Relaxed structures from a DFT study of a Ga dangling bond (backed by two As and one O) near the interface of Al2O3 on cation-terminated In0.5Ga0.5As(001)

They can include metastable forms and reference structures, such as a clean host or a free molecule. Learned potentials proposed many of the starting structures, and made any amorphous part.

A reaction's end (Al58As48Ga28H3In28O99, net moment 1 μB), relaxed in r2SCAN:
264
Lattice="11.849 0 0 0 11.7451 0 0.4268 0.5867 31.418" pbc="T T T"
In 6.552 5.624 0.023
In 0.468 0.114 0.066
Ga 9.113 3.139 0.107
O 7.902 10.608 0.136
Ga 2.679 3.318 0.244
In 11.449 6.607 0.28
In 6.151 0.068 0.461
Ga 2.92 9.173 0.866
Ga 8.994 9.281 0.856
As 4.4 4.75 1.502
As 7.664 1.819 1.655
As 10.274 4.715 1.661
As 7.549 7.475 1.738
As 1.697 1.671 1.818
As 1.564 7.468 1.829
As 10.566 10.785 1.885
As 4.44 10.633 2.003
In 0.068 3.219 3.116
In 5.936 3.277 3.064
Ga 9.035 0.37 3.216
Ga 3.124 6.08 3.179
Ga 8.899 6.081 3.234
In 6.017 8.965 3.278
In 0.1 9.118 3.311
Ga 3.023 0.354 3.385
As 1.713 4.634 4.618
As 7.656 10.542 4.609
As 4.482 1.802 4.702
As 10.326 1.839 4.699
As 7.536 4.634 4.675
As 4.352 7.588 4.715
As 10.314 7.574 4.659
As 1.706 10.551 4.777
In 6.055 0.246 6.111
In 11.906 0.309 6.146
Ga 3.058 3.215 6.14
In 0.117 6.126 6.089
Ga 8.976 9.075 6.111
Ga 8.937 3.23 6.159
In 5.993 6.136 6.156
Ga 3.046 9.079 6.205
As 7.607 1.731 7.615
As 1.689 1.754 7.604
As 4.403 4.666 7.622
As 10.348 4.683 7.578
As 1.663 7.6 7.614
As 7.603 7.63 7.591
As 10.325 10.541 7.591
As 4.44 10.553 7.605
Ga 3.055 0.271 9.05
Ga 8.993 6.155 9.024
Ga 8.973 0.26 9.063
In 6.003 3.193 9.085
In 11.925 3.21 9.068
Ga 3.034 6.132 9.055
In 6.01 9.082 9.083
In 11.901 9.066 9.072
As 4.402 1.722 10.543
As 10.344 1.72 10.537
As 1.66 4.702 10.53
As 7.641 4.692 10.497
As 4.412 7.572 10.517
As 7.612 10.55 10.537
As 1.663 10.551 10.504
As 10.329 7.575 10.551
Ga 3.009 9.039 11.916
In 6.051 0.3 12.007
In 11.939 0.258 12.023
Ga 3.023 3.223 11.951
Ga 8.984 3.222 11.969
In 6.059 6.145 11.985
Ga 8.944 9.041 11.979
In 11.934 6.133 12.053
As 4.392 10.489 13.324
As 4.465 4.635 13.4
As 10.3 10.494 13.44
As 1.65 1.817 13.458
As 7.635 1.813 13.468
As 10.348 4.63 13.523
As 1.692 7.626 13.502
As 7.597 7.611 13.524
Ga 3.067 11.995 14.711
Ga 3.17 6.141 14.834
Ga 8.991 0.287 14.866
In 5.941 9.131 14.907
In 5.951 3.171 14.98
Ga 8.892 6.02 14.954
In 11.893 9.082 14.95
In 11.816 3.097 15.079
As 1.957 4.482 16.226
As 1.617 10.722 16.224
As 4.552 1.378 16.31
As 7.394 10.824 16.278
As 4.446 7.582 16.438
As 10.178 7.658 16.404
As 7.593 4.547 16.508
As 10.366 1.479 16.558
H 10.824 6.88 17.523
Ga 2.824 9.09 17.497
Ga 8.666 9.246 17.514
Ga 3.147 2.762 17.622
In 6.441 6.489 17.786
Ga 8.821 2.82 17.906
In 0.49 0.424 18.129
O 1.485 7.888 18.175
In 6.09 0.396 18.337
In 1.629 5.842 18.293
O 7.373 8.213 18.426
O 1.643 2.153 18.621
O 9.744 4.026 18.91
O 7.861 1.531 18.952
O 4.335 3.356 18.956
O 2.687 10.015 19.127
O 8.693 10.239 19.176
H 10.546 3.631 19.27
O 4.292 0.721 19.617
O 3.377 6.03 19.562
Al 1.145 8.672 19.714
O 5.663 10.254 19.686
O 0.827 4.673 19.832
Al 4.648 4.837 19.809
O 6.067 5.898 19.801
Al 7.18 9.344 19.794
O 11.362 9.339 19.809
Al 1.213 2.971 20.127
Al 3.956 10.788 20.13
O 11.687 11.771 20.057
Al 10.168 10.712 20.156
Al 4.402 2.253 20.612
O 12.031 7.182 20.642
Al 8.039 1.515 20.768
O 11.484 2.568 20.807
O 6.295 2.233 20.917
O 2.395 8.366 20.973
O 9.602 0.565 21.146
O 2.652 2.948 21.135
Al 3.174 6.854 21.097
O 7.22 8.261 21.227
Al 0.511 5.621 21.277
O 4.79 4.064 21.396
Al 6.262 6.742 21.385
Al 10.985 8.454 21.416
O 8.578 3.13 21.55
O 9.583 9.683 21.514
Al 11.434 0.908 21.688
O 3.211 10.673 21.825
Al 10.311 3.358 21.944
Al 6.765 3.707 21.943
O 7.366 11.937 21.919
O 2.193 5.687 22.031
O 4.629 6.942 22.031
O 4.339 1.236 22.203
O 10.983 4.993 22.205
O 1.276 0.976 22.409
O 6.979 5.462 22.376
Al 3.117 4.1 22.478
O 9.901 7.463 22.481
Al 8.487 8.622 22.542
O 0.379 9.182 22.511
Al 2.202 9.303 22.481
Al 6.017 1.098 22.631
Al 9.005 11.5 22.818
Al 2.901 12.15 22.837
O 10.881 11.515 23.107
O 11.041 2.365 23.233
O 6.535 2.714 23.385
Al 10.3 6.088 23.496
O 1.632 3.787 23.624
O 2.911 8.125 23.647
O 4.2 4.765 23.737
O 8.545 10.007 23.734
Al 1.082 2.101 23.817
O 8.848 1.199 23.948
Al 3.834 6.576 23.87
O 7.627 7.713 23.857
Al 11.857 10.3 23.86
Al 7.297 6.015 24.07
O 1.84 10.374 24.107
O 8.988 5.207 24.244
O 6.196 0.469 24.388
O 2.826 1.331 24.375
O 11.785 6.401 24.433
Al 7.35 1.792 24.626
Al 1.205 5.142 24.748
O 5.324 6.83 24.762
Al 10.338 1.674 24.882
Al 2.435 9.007 25.117
Al 8.19 8.955 25.138
O 12.117 1.463 25.235
O 11.052 9.573 25.244
Al 5.092 4.627 25.265
O 6.844 4.793 25.261
O 2.655 5.971 25.272
O 6.375 9.552 25.421
O 9.503 7.579 25.567
Al 8.58 4.148 25.712
Al 11.433 7.797 25.722
O 10.271 3.362 25.771
Al 3.722 1.465 25.903
Al 5.424 8.17 25.933
Al 6.099 11.232 25.864
O 4.678 3.012 25.984
O 7.859 2.534 26.088
O 1.275 8.329 26.226
O 3.756 8.768 26.235
O 9.771 0.5 26.263
O 1.063 4.317 26.317
O 4.591 11.799 26.55
O 8.616 9.705 26.727
Al 10.306 10.516 26.714
Al 0.763 1.056 26.848
O 4.568 5.351 26.911
Al 2.653 5.11 27.038
O 2.418 1.494 27.135
Al 11.441 3.67 27.092
O 11.175 6.572 27.053
Al 9.411 6.654 27.067
O 6.613 7.467 27.095
O 12.12 11.181 27.067
O 6.967 12.06 27.208
O 8.77 5.037 27.261
Al 8.488 1.271 27.368
Al 2.625 8.1 27.611
Al 4.892 3.657 27.756
O 11.568 2.073 27.868
O 1.947 6.455 27.995
Al 5.637 6.325 28.138
Al 7.655 8.829 28.061
O 3.136 3.81 28.216
O 10.846 9.45 28.216
O 4.198 7.554 28.405
O 6.077 9.703 28.45
Al 5.439 12.1 28.368
O 4.94 2.086 28.485
O 8.853 2.653 28.546
O 6.309 4.604 28.476
Al 12.135 6.205 28.458
O 8.894 7.459 28.481
Al 12.231 10.421 28.628
Al 8.057 4.21 28.726
O 11.769 4.495 28.69
O 1.979 9.526 28.694
Al 3.105 1.952 28.774
O 9.259 12.034 28.808
Al 10.562 1.425 29.227
O 3.734 11.898 29.154
Al 5.212 8.558 29.442
Al 10.019 8.473 29.473
O 8.458 9.494 29.541
O 6.211 7.11 29.749
O 11.457 7.185 29.685
O 11.76 11.779 29.719
Al 3.041 10.472 29.772
Al 8.101 11.156 29.797
O 6.544 12.022 29.835
O 1.734 2.131 29.916
Al 0.654 3.536 30.027
O 8.359 4.746 30.431
O 10.91 2.678 30.574
O 4.19 9.373 30.59
H 4.134 3.245 30.686
O 1.508 4.659 31.062
O 10.484 8.817 31.188
O 2.146 10.778 31.251

A reaction's end (Al58As48Ga28H3In28O99, net moment 1 μB), relaxed in r2SCAN:
264
Lattice="11.849 0 0 0 11.7451 0 0.4268 0.5867 31.418" pbc="T T T"
In 6.549 5.623 0.03
In 0.467 0.118 0.061
Ga 9.115 3.136 0.109
O 7.893 10.599 0.128
Ga 2.674 3.313 0.24
In 11.452 6.603 0.279
In 6.15 0.067 0.456
Ga 8.992 9.279 0.848
Ga 2.923 9.18 0.867
As 4.401 4.74 1.512
As 7.666 1.814 1.66
As 10.276 4.713 1.666
As 7.553 7.47 1.745
As 1.696 1.669 1.823
As 1.568 7.47 1.831
As 10.564 10.782 1.885
As 4.444 10.636 2.01
In 0.069 3.218 3.123
In 5.94 3.27 3.078
Ga 9.039 0.367 3.224
Ga 3.128 6.083 3.186
Ga 8.902 6.078 3.244
In 6.018 8.963 3.283
In 0.098 9.117 3.315
Ga 3.023 0.352 3.393
As 1.714 4.634 4.626
As 7.657 10.54 4.618
As 4.479 1.8 4.714
As 10.329 1.838 4.712
As 7.54 4.63 4.689
As 4.355 7.589 4.729
As 10.315 7.574 4.67
As 1.704 10.548 4.788
In 6.055 0.242 6.123
In 0.117 6.124 6.101
Ga 8.976 9.075 6.127
In 11.907 0.308 6.163
Ga 3.059 3.217 6.154
Ga 8.941 3.227 6.178
In 5.996 6.133 6.17
Ga 3.043 9.077 6.221
As 7.608 1.725 7.631
As 1.69 1.755 7.621
As 4.402 4.668 7.64
As 10.349 4.686 7.598
As 1.664 7.592 7.633
As 7.603 7.629 7.61
As 10.323 10.542 7.608
As 4.438 10.554 7.622
Ga 8.991 6.157 9.05
Ga 3.053 0.27 9.07
Ga 8.972 0.258 9.087
In 6.01 3.199 9.099
In 11.926 3.211 9.092
Ga 3.036 6.13 9.085
In 5.999 9.073 9.104
In 11.901 9.064 9.085
As 7.637 4.698 10.521
As 1.663 10.544 10.516
As 4.409 1.727 10.554
As 10.337 1.727 10.554
As 1.665 4.695 10.562
As 4.404 7.571 10.551
As 10.335 7.576 10.574
As 7.606 10.538 10.556
In 6.043 0.293 12.026
In 11.932 0.25 12.023
Ga 3.034 3.211 11.984
Ga 8.992 3.24 11.996
In 6.05 6.141 12.023
Ga 2.992 9.034 11.954
Ga 8.939 9.033 12.006
In 11.942 6.137 12.09
As 4.388 10.489 13.346
As 4.447 4.641 13.441
As 10.298 10.495 13.435
As 1.656 1.782 13.454
As 7.63 1.819 13.473
As 10.36 4.634 13.554
As 1.664 7.65 13.553
As 7.605 7.596 13.553
Ga 3.062 11.985 14.743
Ga 8.982 12.017 14.847
Ga 3.098 6.111 14.884
In 5.952 9.134 14.921
In 5.951 3.168 14.999
Ga 9.019 6.12 15.018
In 11.755 9.012 15.026
In 11.945 3.172 15.083
As 1.613 10.646 16.201
As 4.491 1.437 16.334
As 7.416 10.812 16.293
As 1.872 4.623 16.39
As 4.458 7.558 16.407
As 10.443 1.454 16.474
As 7.634 4.56 16.508
As 10.299 7.518 16.637
Ga 2.799 8.977 17.503
Ga 8.709 9.18 17.482
Ga 3.099 2.884 17.635
Ga 8.75 2.647 17.737
In 6.395 6.464 17.809
In 0.58 0.377 18.108
In 0.404 6.007 18.07
O 1.464 7.844 18.182
In 6.032 0.363 18.303
O 7.353 8.193 18.388
O 1.622 2.153 18.616
H 10.367 4.429 18.572
O 7.855 1.512 18.919
O 4.361 3.317 18.962
O 9.867 3.69 18.991
O 2.706 9.961 19.111
O 8.709 10.199 19.153
O 3.486 6.045 19.533
O 4.282 0.685 19.614
H 10.526 3.175 19.56
Al 1.169 8.634 19.711
O 5.674 10.238 19.665
O 0.81 4.688 19.826
Al 4.653 4.826 19.794
O 6.157 5.808 19.81
Al 7.19 9.319 19.759
O 11.403 9.353 19.838
O 11.664 11.801 19.995
Al 1.214 3.012 20.106
Al 3.958 10.748 20.12
Al 10.172 10.696 20.13
Al 4.4 2.234 20.588
O 11.991 7.165 20.626
Al 8.036 1.497 20.755
O 11.436 2.587 20.767
O 6.305 2.199 20.892
Al 3.216 6.829 21.017
O 2.386 8.331 20.987
O 9.603 0.555 21.122
O 2.648 2.948 21.122
O 7.231 8.24 21.201
Al 0.559 5.622 21.273
O 4.813 4.03 21.39
Al 6.27 6.718 21.369
Al 10.99 8.456 21.422
O 8.594 3.129 21.509
O 9.582 9.684 21.507
Al 11.427 0.902 21.659
O 3.203 10.655 21.811
Al 6.73 3.699 21.912
O 7.376 11.918 21.906
Al 10.307 3.372 21.992
O 2.228 5.697 22.028
O 4.645 6.952 22.028
O 4.342 1.219 22.186
O 11.008 4.997 22.21
O 1.272 0.98 22.377
O 6.989 5.444 22.37
Al 3.131 4.1 22.459
O 9.898 7.462 22.48
Al 8.479 8.611 22.528
O 0.383 9.152 22.533
Al 2.207 9.277 22.48
Al 6.022 1.08 22.611
Al 9.013 11.475 22.797
Al 2.898 12.139 22.814
O 10.892 11.5 23.076
O 11.054 2.352 23.223
O 6.554 2.696 23.355
Al 10.318 6.095 23.494
O 1.635 3.783 23.61
O 4.211 4.764 23.716
O 2.927 8.134 23.662
O 8.545 9.992 23.726
Al 1.095 2.093 23.803
Al 3.841 6.577 23.816
O 7.618 7.699 23.848
O 8.865 1.183 23.93
Al 11.864 10.295 23.856
Al 7.331 5.991 24.047
O 1.844 10.379 24.104
O 9.012 5.184 24.228
O 6.207 0.458 24.373
O 2.826 1.332 24.352
O 11.8 6.404 24.434
Al 7.363 1.78 24.601
Al 1.217 5.136 24.737
O 5.301 6.802 24.777
Al 10.344 1.66 24.879
Al 8.187 8.942 25.129
Al 2.446 9.016 25.121
O 12.122 1.446 25.22
O 11.054 9.572 25.242
Al 5.088 4.689 25.261
O 6.856 4.795 25.255
O 2.668 5.954 25.267
O 6.371 9.542 25.417
O 9.504 7.566 25.552
Al 8.584 4.137 25.706
Al 11.445 7.796 25.717
O 10.274 3.347 25.763
Al 3.727 1.487 25.88
Al 5.419 8.157 25.927
Al 6.097 11.228 25.851
O 4.669 3.046 25.969
O 7.862 2.52 26.069
O 1.282 8.333 26.226
O 3.761 8.775 26.249
O 9.772 0.491 26.259
O 1.06 4.315 26.309
O 4.594 11.818 26.53
O 8.618 9.693 26.719
Al 10.307 10.507 26.71
Al 0.767 1.052 26.837
O 4.569 5.367 26.929
Al 2.653 5.112 27.027
O 2.421 1.502 27.116
Al 11.443 3.666 27.084
O 11.178 6.578 27.051
Al 9.414 6.65 27.058
O 6.607 7.468 27.101
O 12.123 11.179 27.068
O 6.968 12.05 27.202
O 8.78 5.03 27.255
Al 8.486 1.266 27.358
Al 2.629 8.102 27.616
Al 4.892 3.667 27.742
O 11.571 2.069 27.861
O 1.948 6.455 27.992
Al 5.634 6.33 28.149
Al 7.656 8.824 28.055
O 3.134 3.812 28.21
O 10.849 9.447 28.216
O 4.195 7.56 28.425
Al 5.439 12.109 28.356
O 4.941 2.094 28.471
O 8.851 2.651 28.538
O 6.314 4.607 28.478
Al 12.138 6.204 28.452
O 8.895 7.452 28.475
O 6.086 9.705 28.46
Al 12.231 10.421 28.628
Al 8.059 4.21 28.723
O 11.769 4.494 28.683
O 1.979 9.528 28.702
Al 3.105 1.958 28.757
O 9.255 12.031 28.803
O 3.734 11.902 29.14
Al 10.559 1.423 29.218
Al 10.021 8.467 29.469
Al 5.217 8.565 29.45
O 8.464 9.489 29.537
O 11.457 7.178 29.685
O 11.756 11.779 29.72
O 6.212 7.112 29.761
Al 3.045 10.479 29.771
Al 8.092 11.15 29.786
O 6.541 12.03 29.829
O 1.738 2.132 29.91
Al 0.654 3.535 30.019
O 8.355 4.742 30.436
O 10.908 2.678 30.569
O 4.197 9.386 30.596
H 4.139 3.25 30.687
O 1.503 4.654 31.063
O 10.484 8.811 31.187
O 2.152 10.788 31.252

A reaction's end (Al58As48Ga28H3In28O99, net moment 1 μB), relaxed in r2SCAN:
264
Lattice="11.849 0 0 0 11.7451 0 0.4268 0.5867 31.418" pbc="T T T"
In 6.548 5.616 0.024
In 0.469 0.109 0.058
Ga 9.114 3.127 0.104
O 7.888 10.589 0.129
Ga 2.673 3.305 0.238
In 11.45 6.595 0.274
In 6.146 0.059 0.453
Ga 8.988 9.27 0.845
Ga 2.922 9.171 0.865
As 4.398 4.737 1.507
As 7.663 1.807 1.656
As 10.272 4.707 1.662
As 7.548 7.463 1.74
As 1.693 1.662 1.821
As 1.564 7.463 1.827
As 10.56 10.776 1.879
As 4.44 10.63 2.007
In 0.064 3.211 3.116
In 5.936 3.265 3.069
Ga 9.034 0.361 3.218
Ga 3.123 6.077 3.181
Ga 8.896 6.071 3.237
In 6.014 8.956 3.276
In 0.094 9.111 3.307
Ga 3.019 0.346 3.389
As 1.708 4.628 4.62
As 7.652 10.534 4.612
As 4.475 1.796 4.707
As 10.323 1.833 4.706
As 7.533 4.625 4.683
As 4.35 7.586 4.723
As 10.308 7.57 4.661
As 1.698 10.543 4.783
In 6.049 0.238 6.113
Ga 3.053 3.212 6.146
In 0.109 6.12 6.089
Ga 8.971 9.07 6.117
In 11.901 0.303 6.154
Ga 8.934 3.222 6.169
In 5.989 6.129 6.162
Ga 3.038 9.074 6.214
As 7.6 1.722 7.622
As 1.684 1.75 7.614
As 4.394 4.665 7.63
As 10.341 4.683 7.588
As 1.654 7.59 7.618
As 7.596 7.625 7.601
As 10.315 10.539 7.598
As 4.431 10.553 7.615
Ga 8.983 6.153 9.04
Ga 3.047 0.269 9.065
Ga 8.966 0.256 9.075
In 6.001 3.195 9.087
In 11.918 3.208 9.078
Ga 3.022 6.127 9.066
In 5.997 9.074 9.093
In 11.896 9.063 9.073
As 4.401 1.729 10.55
As 10.33 1.724 10.541
As 1.653 4.695 10.547
As 7.628 4.692 10.509
As 4.39 7.572 10.525
As 1.654 10.543 10.508
As 7.601 10.54 10.548
As 10.328 7.577 10.562
Ga 2.991 9.035 11.936
In 6.04 0.298 12.019
In 11.927 0.255 12.016
Ga 3.019 3.216 11.973
Ga 8.981 3.229 11.982
In 6.028 6.139 11.992
Ga 8.938 9.038 11.992
In 11.927 6.133 12.074
As 4.376 10.495 13.33
As 1.643 1.795 13.449
As 4.439 4.641 13.428
As 10.293 10.5 13.434
As 7.625 1.819 13.47
As 10.347 4.629 13.537
As 1.673 7.631 13.53
As 7.576 7.607 13.511
Ga 3.061 12 14.728
Ga 8.985 0.286 14.858
Ga 3.118 6.121 14.883
In 5.94 9.141 14.903
In 5.942 3.174 14.993
Ga 8.917 6.066 14.952
In 11.835 9.062 14.983
In 11.899 3.152 15.089
As 1.625 10.688 16.218
As 4.517 1.412 16.324
As 1.917 4.55 16.339
As 7.378 10.845 16.273
As 4.466 7.569 16.407
As 10.391 1.495 16.496
As 7.61 4.56 16.49
As 10.172 7.625 16.452
Ga 2.837 9.027 17.492
Ga 8.646 9.231 17.474
Ga 3.12 2.825 17.637
H 10.963 6.605 17.551
In 6.418 6.465 17.791
Ga 8.845 2.805 17.876
In 0.498 0.428 18.078
In 0.806 5.896 18.228
O 1.503 7.893 18.161
In 6.075 0.406 18.328
O 7.342 8.206 18.389
O 1.636 2.134 18.622
O 7.874 1.527 18.92
O 9.848 3.953 18.866
O 4.356 3.321 18.955
O 2.727 9.983 19.118
O 8.709 10.203 19.145
H 10.521 3.458 19.352
O 3.37 6.005 19.541
O 4.304 0.7 19.61
Al 1.212 8.69 19.692
O 5.691 10.255 19.674
Al 4.608 4.833 19.79
O 6.081 5.853 19.784
Al 7.193 9.321 19.775
O 11.413 9.319 19.819
O 0.853 4.632 19.903
O 11.678 11.761 19.987
Al 1.225 2.943 20.141
Al 10.183 10.668 20.128
Al 3.98 10.767 20.128
Al 4.418 2.24 20.598
O 12.037 7.127 20.626
Al 8.057 1.494 20.747
O 11.482 2.53 20.808
O 6.314 2.2 20.894
Al 3.186 6.823 21.036
O 2.402 8.345 20.982
O 9.612 0.525 21.121
O 2.67 2.914 21.141
O 7.23 8.229 21.202
Al 0.559 5.595 21.324
O 4.811 4.035 21.38
Al 6.259 6.713 21.362
Al 11.013 8.414 21.401
O 8.601 3.109 21.522
O 9.595 9.634 21.48
Al 11.44 0.867 21.651
O 3.219 10.655 21.817
Al 6.758 3.688 21.912
O 7.385 11.915 21.904
Al 10.327 3.337 21.955
O 4.633 6.933 22.015
O 2.232 5.691 22.073
O 4.359 1.21 22.189
O 11.009 4.965 22.229
O 1.277 0.95 22.388
O 6.991 5.439 22.355
Al 3.139 4.079 22.471
O 9.915 7.433 22.475
Al 8.499 8.588 22.519
O 0.39 9.138 22.519
Al 2.216 9.278 22.484
Al 6.036 1.076 22.613
Al 9.016 11.476 22.801
Al 2.912 12.14 22.818
O 10.893 11.479 23.07
O 11.048 2.347 23.243
O 6.56 2.692 23.359
Al 10.315 6.067 23.497
O 1.638 3.763 23.613
O 4.219 4.744 23.721
O 2.931 8.12 23.657
O 8.558 9.978 23.71
Al 1.078 2.078 23.8
Al 3.834 6.556 23.815
O 7.627 7.688 23.842
Al 11.865 10.274 23.848
O 8.865 1.169 23.941
Al 7.321 5.983 24.044
O 1.843 10.357 24.106
O 9.001 5.18 24.237
O 2.831 1.321 24.356
O 11.799 6.386 24.436
O 6.211 12.197 24.376
Al 7.365 1.775 24.606
Al 1.218 5.118 24.737
O 5.306 6.795 24.761
Al 10.345 1.662 24.884
Al 8.194 8.935 25.119
Al 2.446 8.996 25.119
O 12.123 1.438 25.228
O 11.058 9.559 25.24
Al 5.09 4.667 25.264
O 6.852 4.786 25.255
O 2.668 5.939 25.264
O 6.376 9.534 25.409
O 9.507 7.561 25.553
Al 8.58 4.133 25.709
Al 11.444 7.781 25.714
O 10.272 3.344 25.775
Al 3.728 1.473 25.884
Al 5.422 8.148 25.913
Al 6.103 11.22 25.852
O 4.672 3.03 25.977
O 7.862 2.515 26.076
O 1.282 8.317 26.227
O 3.763 8.757 26.246
O 1.063 4.303 26.313
O 9.776 12.232 26.266
O 4.598 11.805 26.535
O 8.619 9.688 26.712
Al 10.311 10.5 26.705
Al 0.769 1.042 26.841
O 4.569 5.356 26.926
Al 2.654 5.1 27.027
O 2.424 1.49 27.121
Al 11.446 3.656 27.088
Al 9.412 6.642 27.057
O 11.176 6.565 27.05
O 6.603 7.461 27.096
O 12.126 11.168 27.068
O 6.971 12.042 27.205
O 8.772 5.026 27.258
Al 8.488 1.26 27.362
Al 2.63 8.089 27.614
Al 4.892 3.656 27.747
O 11.576 2.061 27.868
O 1.949 6.444 27.992
Al 7.655 8.819 28.048
Al 5.632 6.323 28.145
O 3.135 3.803 28.214
O 10.847 9.44 28.214
O 4.193 7.549 28.429
Al 5.439 12.098 28.354
O 4.942 2.083 28.477
O 8.851 2.646 28.542
O 6.31 4.6 28.482
Al 12.138 6.195 28.451
O 8.893 7.447 28.471
O 6.084 9.699 28.456
Al 12.232 10.41 28.627
Al 8.055 4.203 28.723
O 11.769 4.486 28.686
O 1.979 9.516 28.701
Al 3.107 1.947 28.759
O 9.254 12.027 28.811
O 3.733 11.892 29.142
Al 10.562 1.413 29.221
Al 5.217 8.557 29.447
Al 10.018 8.461 29.465
O 8.461 9.483 29.533
O 11.458 7.173 29.682
O 11.758 11.768 29.72
O 6.215 7.107 29.757
Al 3.044 10.468 29.769
Al 8.09 11.143 29.786
O 6.539 12.02 29.83
O 1.741 2.124 29.915
Al 0.655 3.527 30.019
O 8.354 4.736 30.436
O 10.91 2.669 30.571
O 4.199 9.377 30.595
H 4.143 3.244 30.689
O 1.502 4.647 31.064
O 10.479 8.801 31.186
O 2.151 10.777 31.25
